Relaxed structures: In0.375Al0.0625Ga0.5625As0.3125P0.6875/AlAs on In0.375Al0.0625Ga0.5625As0.3125P0.6875(110)

Each layer is strained to the substrate's lattice, and an alloy is one quasirandom cell.

Bulk In0.375Al0.0625Ga0.5625As0.3125P0.6875, strained in its (110) plane (1 Al, 5 As, 9 Ga, 6 In and 11 P atoms), relaxed in r2SCAN+rVV10:
32
Lattice="8.02 0 0 0 11.342 0 0 0 8.0156" pbc="T T T"
In 7.983 0.084 1.026
P 2.008 4.051 1.024
P 6.011 4.055 1.024
In 4.009 5.599 1.043
Ga 4.058 0.05 1.093
In 0 5.571 1.102
As 2.11 9.948 1.104
P 5.913 9.948 1.116
P 4.019 1.453 3.002
Ga 2.044 2.791 3.03
Ga 5.98 2.798 3.033
P 8.01 7.235 3.007
Ga 2.028 8.484 3.042
Ga 5.985 8.522 3.008
P 8.017 1.558 3.097
P 4.015 7.117 3.109
Ga 4.014 0.097 4.93
In 8.014 5.581 4.924
As 1.999 10.067 4.902
As 6.021 10.062 4.908
Ga 8.016 0.147 4.974
P 2.114 4.164 4.979
P 5.909 4.165 4.977
Ga 4.019 5.601 4.966
P 8.014 1.519 6.913
P 4.021 6.927 6.907
As 4.012 1.402 7.025
Al 1.994 2.831 6.985
Ga 6.018 2.832 6.978
As 8.008 7.052 7.027
In 2.086 8.519 6.971
In 5.931 8.56 7.022

A superlattice of the two layers (34 Al, 42 As, 18 Ga, 12 In and 22 P atoms), relaxed in r2SCAN:
128
Lattice="8.02 0 0 0 11.342 0 0 0 32.0483" pbc="T T T"
In 0.002 5.626 1.014
As 2.106 9.835 1.006
P 5.914 9.836 1.022
P 2.007 4.088 1.06
P 6.015 4.09 1.06
In 4.01 5.629 1.071
Ga 4.054 11.309 1.063
In 7.983 11.316 1.083
P 4.02 1.401 2.969
Ga 2.045 2.761 3.024
Ga 5.979 2.77 3.031
P 8.01 7.203 2.991
Ga 2.03 8.45 3.014
Ga 5.982 8.484 2.977
P 8.016 1.519 3.097
P 4.014 7.095 3.151
Ga 4.014 0.072 4.919
In 8.015 5.539 4.905
As 1.998 10.04 4.875
As 6.021 10.034 4.877
Ga 8.016 0.12 4.982
P 2.115 4.12 4.982
P 5.908 4.122 4.982
Ga 4.018 5.561 4.985
P 8.013 1.482 6.929
P 4.019 6.893 6.922
As 4.011 1.367 7.019
Al 1.992 2.795 6.986
Ga 6.018 2.797 6.982
As 8.008 7.014 7.012
In 2.083 8.489 6.951
In 5.932 8.527 6.995
P 2.005 4.02 9.032
P 6.013 4.025 9.037
Ga 4.056 0.012 9.099
In 7.982 0.045 9.058
In 0 5.547 9.121
In 4.008 5.567 9.076
As 2.109 9.907 9.115
P 5.912 9.91 9.114
P 4.019 1.412 11.009
Ga 2.042 2.753 11.029
Ga 5.981 2.763 11.039
P 8.008 7.207 11.038
Ga 5.984 8.496 11.015
P 8.016 1.515 11.136
P 4.016 7.087 11.143
Ga 2.028 8.453 11.064
Ga 4.011 0.061 12.941
As 2 10.017 12.943
As 6.019 10.018 12.927
Ga 8.018 0.104 13.024
P 2.106 4.145 12.957
P 5.915 4.146 12.967
Ga 4.014 5.58 13.01
In 8.016 5.567 12.969
Al 1.977 2.826 14.946
As 4.001 1.418 14.997
P 8.018 1.461 14.99
Ga 6.031 2.816 14.951
P 4.01 6.885 14.99
In 2.069 8.496 15.044
In 5.951 8.495 15.031
As 0 6.975 15.131
Al 8.018 0.115 16.976
As 2.007 4.214 16.998
As 6.01 4.216 17.002
Al 4.008 5.638 16.982
Al 4.011 0.081 17.062
Al 0 5.611 17.104
As 6.017 10.047 17.125
As 2.002 10.05 17.13
As 0 1.462 19.03
Al 2.006 2.866 19.044
Al 6.013 2.863 19.043
As -0.001 7.112 19.047
As 4.01 7.112 18.971
As 4.009 1.469 19.075
Al 2.002 8.539 19.052
Al 6.017 8.538 19.051
Al 0 0.022 21.022
As 2.006 4.3 21.037
As 6.015 4.3 21.035
Al 4.01 5.717 21.006
Al 4.01 0.022 21.052
Al 0 5.713 21.054
As 2.006 9.947 21.056
As 6.014 9.947 21.058
As 0 1.453 23.019
As 4.011 1.451 23.048
Al 2.007 2.87 23.039
Al 6.014 2.87 23.036
As 4.011 7.122 23.022
As 0 7.126 23.053
Al 2.007 8.537 23.054
Al 6.014 8.538 23.06
Al 0.001 0.038 25.026
As 6.015 4.282 25.046
Al 0.001 5.696 25.039
Al 4.011 5.7 25.022
As 2.006 9.963 25.046
Al 4.011 0.038 25.055
As 2.007 4.283 25.05
As 6.016 9.962 25.057
As 0.002 1.459 27.023
As 0.002 7.114 27.033
As 4.011 7.119 27.021
Al 2.005 8.535 27.038
As 4.011 1.461 27.057
Al 2.006 2.874 27.066
Al 6.017 2.87 27.059
Al 6.017 8.534 27.054
Al 0 0.038 29.017
Al 4.015 5.689 29.013
Al 8.018 5.694 29.029
As 2.007 9.973 29.024
As 6.015 9.97 29.05
Al 4.014 0.037 29.053
As 2.011 4.276 29.093
As 6.012 4.274 29.079
As 8.018 1.478 30.985
As 4.019 7.134 30.972
As 8.008 7.178 30.963
Al 2.023 8.531 30.999
As 4.021 1.401 31.093
Al 2.024 2.835 31.106
Al 6.003 2.848 31.096
Al 5.993 8.571 31.063
